Relaxed crystal structures

Co5Ni3 (P63/mmc), relaxed in r2SCAN:
{"group": "P6_3/mmc", "cell": {"a": 4.932, "c": 8.087}, "sites": [["Co", "2a", 0, 0, 0], ["Co", "2c", "1/3", "2/3", 0.25], ["Ni", "6g", 0.5, 0, 0], ["Co", "6h", 0.8335, 0.667, 0.25]]}
